Relaxed structures: Al0.75Ga0.25As/Al0.5Ga0.5As0.875P0.125 on GaAs(001)

Each layer is strained to the substrate's lattice, and an alloy is one quasirandom cell.

A superlattice of the two layers (Al31As45Ga17P3), relaxed in r2SCAN:
96
Lattice="7.9917 0 0 0 7.9917 0 0 0 33.8647" pbc="T T T"
Al 0.001 3.996 0.72
Ga 3.996 4.001 0.713
Al 4.006 7.987 0.701
Al 7.982 7.99 0.706
As 1.999 3.997 2.137
As 5.994 3.998 2.138
As 2.001 7.989 2.114
As 5.991 7.988 2.133
Al 2.001 1.992 3.542
Al 5.992 1.996 3.548
Al 1.999 5.998 3.547
Al 5.993 5.994 3.553
As 0.002 1.997 4.96
As 3.995 1.996 4.963
As 0 5.994 4.966
As 3.995 5.995 4.966
Al 0.001 0.002 6.38
Ga 3.997 0.001 6.389
Al 0.002 3.993 6.378
Ga 3.996 3.994 6.387
As 1.995 0 7.804
As 1.994 3.996 7.802
As 5.998 3.998 7.802
As 5.997 7.989 7.803
Al 2 1.999 9.214
Ga 5.991 1.998 9.221
Al 2 5.993 9.217
Al 5.99 5.993 9.224
As 0.006 1.996 10.637
As 3.991 1.992 10.638
As 0.002 5.996 10.635
As 3.993 6 10.637
Ga 3.996 3.995 12.049
Al 7.99 3.996 12.046
Al 0.003 0 12.058
Al 3.993 7.991 12.065
As 1.997 0.001 13.491
As 5.995 0 13.471
As 1.994 3.995 13.468
As 5.996 3.996 13.466
Al 1.999 2.011 14.899
Al 5.991 2.001 14.883
Al 1.997 5.981 14.899
Al 5.994 5.991 14.883
As 4.003 2.009 16.305
As 7.983 2.007 16.306
As 4.004 5.983 16.301
As 7.982 5.985 16.304
Ga 4.041 3.999 17.743
Ga 7.948 3.998 17.744
Ga 3.998 7.989 17.703
Al 7.985 7.99 17.706
As 1.997 0.002 19.115
As 2 3.995 19.118
P 5.992 3.997 19.12
As 5.992 7.99 19.122
Al 2.001 1.999 20.529
Al 5.991 2.042 20.485
Al 5.988 5.949 20.489
Ga 2.004 5.992 20.526
As 4.006 2.002 21.923
As 7.981 2.003 21.917
As 4.006 5.991 21.94
As 7.981 5.989 21.919
Al 7.985 0 23.331
Al 7.991 3.997 23.333
Al 4.001 0.01 23.352
Ga 3.994 3.988 23.355
As 1.988 0.01 24.758
As 6.002 0.012 24.758
As 1.986 3.986 24.757
As 6.004 3.985 24.757
Ga 1.954 2.007 26.202
Al 6.039 1.999 26.19
Ga 1.996 5.986 26.161
Ga 5.996 5.992 26.151
As 4.003 2.004 27.563
P 7.984 2.006 27.567
As 4.003 5.987 27.566
As 7.985 5.988 27.569
Al 7.989 0.046 28.921
Ga 3.996 0.002 28.962
Ga 4.039 3.993 28.99
Ga 7.954 3.955 28.953
P 6.005 3.986 30.345
As 1.986 0.011 30.353
As 6.006 0.008 30.355
As 1.992 3.985 30.35
Al 5.995 2.044 31.727
Al 6.006 5.945 31.706
Al 1.999 2.001 31.775
Ga 1.99 5.99 31.752
As 4.011 5.987 33.14
As 4.009 2.003 33.161
As 7.981 2.006 33.165
As 7.978 5.985 33.162
